Relaxed surfaces of CuPAl2N4 (I-42m)

Miller indices refer to the conventional cell with roughly a = 4.3 Å, c = 8.6 Å. A slab's termination, or an adsorbate's site, needn't be the most stable one. Unless it was free, the lattice is the bulk crystal's, which may come from another functional.

A (103) slab (20 Al, 10 Cu, 40 N and 10 P atoms), relaxed in r2SCAN:
80
Lattice="4.4269 0 0 0 15.5705 0 0 0 25.6943" pbc="T T F"
P 4.059 1.86 7.372
N 3.478 3.393 7.48
Cu 3.218 8.297 7.762
N 1.723 10.938 7.788
Al 4.226 4.996 7.973
N 3.168 6.442 8.044
Al 2.2 12.677 7.996
N 1.253 14.24 8.103
Cu 2.39 0.337 8.206
N 0.96 1.794 8.403
N 2.864 10.034 8.383
Al 0.097 10.886 8.738
Al 2.166 3.172 8.821
N 3.764 12.62 8.906
N 1.311 4.829 8.994
P 2.225 6.211 9.349
P 0.2 13.952 9.29
N 3.604 15.233 9.679
N 1.298 7.464 9.766
Al 2.189 9.124 9.933
Al 0.041 1.291 10.017
N 3.16 2.624 10.363
N 0.913 10.406 10.388
Cu 0.014 4.223 10.501
Cu 2.234 12.063 10.622
N 3.158 5.838 10.706
N 0.989 13.67 10.736
Al 0.003 7.202 11.073
Al 2.301 14.962 11.092
N 1.343 1.026 11.331
N 3.486 8.822 11.321
P 2.239 2.356 11.715
P 0 10.127 11.699
N 1.289 3.667 12.053
N 3.511 11.453 12.07
Al 2.231 5.308 12.248
Al 0.02 13.09 12.253
N 0.943 6.627 12.645
N 3.166 14.427 12.66
Cu 0.021 0.466 12.83
Cu 2.234 8.253 12.864
N 3.156 2.092 13.049
N 0.953 9.862 13.034
Al 0.017 3.411 13.446
Al 2.233 11.2 13.441
N 3.502 5.052 13.642
N 1.298 12.836 13.625
P 0.026 6.363 13.979
P 2.213 14.163 13.996
N 3.556 7.693 14.363
N 1.272 15.468 14.373
Al 2.217 1.517 14.621
Al 0.087 9.328 14.602
N 0.944 2.881 14.988
N 3.203 10.619 14.958
Cu 0.021 12.226 15.072
Cu 2.227 4.496 15.193
N 0.947 6.095 15.331
N 3.126 13.884 15.306
Al 2.254 7.428 15.677
Al 4.403 15.166 15.761
N 3.511 1.255 15.928
N 1.391 9.057 16.015
P 0.012 2.508 16.346
P 2.413 10.338 16.404
N 3.524 3.89 16.701
N 1.55 11.669 16.788
Al 4.379 5.546 16.874
Al 2.31 13.404 16.956
N 3.173 6.925 17.291
N 0.651 14.255 17.311
Cu 0.176 8.382 17.488
N 0.955 2.277 17.65
N 3.467 10.049 17.592
Al 2.013 3.723 17.721
Al 4.414 11.613 17.698
Cu 1.005 0.422 17.932
N 3.936 13.352 17.906
N 1.264 5.326 18.215
P 1.846 6.859 18.322

A (102) slab (14 Al, 7 Cu, 28 N and 7 P atoms), relaxed in r2SCAN:
56
Lattice="4.4269 0 0 0 12.0188 0 0 0 23.3857" pbc="T T F"
N 4.101 4.626 6.61
Cu 3.489 0.113 6.786
N 2.974 1.868 6.994
Al 4.38 2.913 7.207
N 3.523 7.28 7.325
N 3.197 10.354 7.326
P 4.246 5.856 7.503
Al 4.285 8.965 7.517
Al 2.23 1.376 8.591
N 1.001 5.958 8.634
N 1.349 8.992 8.571
P 2.26 10.431 8.645
Cu 2.304 4.438 8.738
Al 2.235 7.365 8.724
N 0.969 2.802 8.827
N 1.326 11.736 8.817
N 3.512 1.385 10.069
N 3.183 10.352 10.062
P 0.029 2.717 10.179
Cu 0.034 8.763 10.173
Al 0.029 11.767 10.152
N 3.52 4.103 10.282
Al 0.03 5.729 10.279
N 3.189 7.122 10.338
N 0.934 2.742 11.561
N 1.333 5.76 11.618
Cu 2.248 1.118 11.693
Al 2.245 4.078 11.718
P 2.253 7.127 11.693
Al 2.245 10.176 11.668
N 1.333 8.494 11.768
N 0.934 11.512 11.824
N 3.189 7.132 13.048
Al 0.03 8.525 13.107
N 3.52 10.151 13.104
Al 0.029 2.487 13.234
Cu 0.034 5.491 13.212
P 0.029 11.538 13.206
N 3.512 0.85 13.317
N 3.183 3.902 13.324
N 1.326 2.518 14.569
Cu 2.304 9.816 14.647
N 0.969 11.453 14.559
P 2.26 3.823 14.74
Al 2.235 6.889 14.662
Al 2.23 0.859 14.795
N 1.349 5.263 14.814
N 1.001 8.296 14.751
Al 4.285 5.289 15.869
P 4.246 8.398 15.883
N 3.197 3.901 16.06
N 3.523 6.974 16.061
Al 4.38 11.341 16.179
N 2.974 0.368 16.392
Cu 3.489 2.123 16.6
N 4.101 9.628 16.776
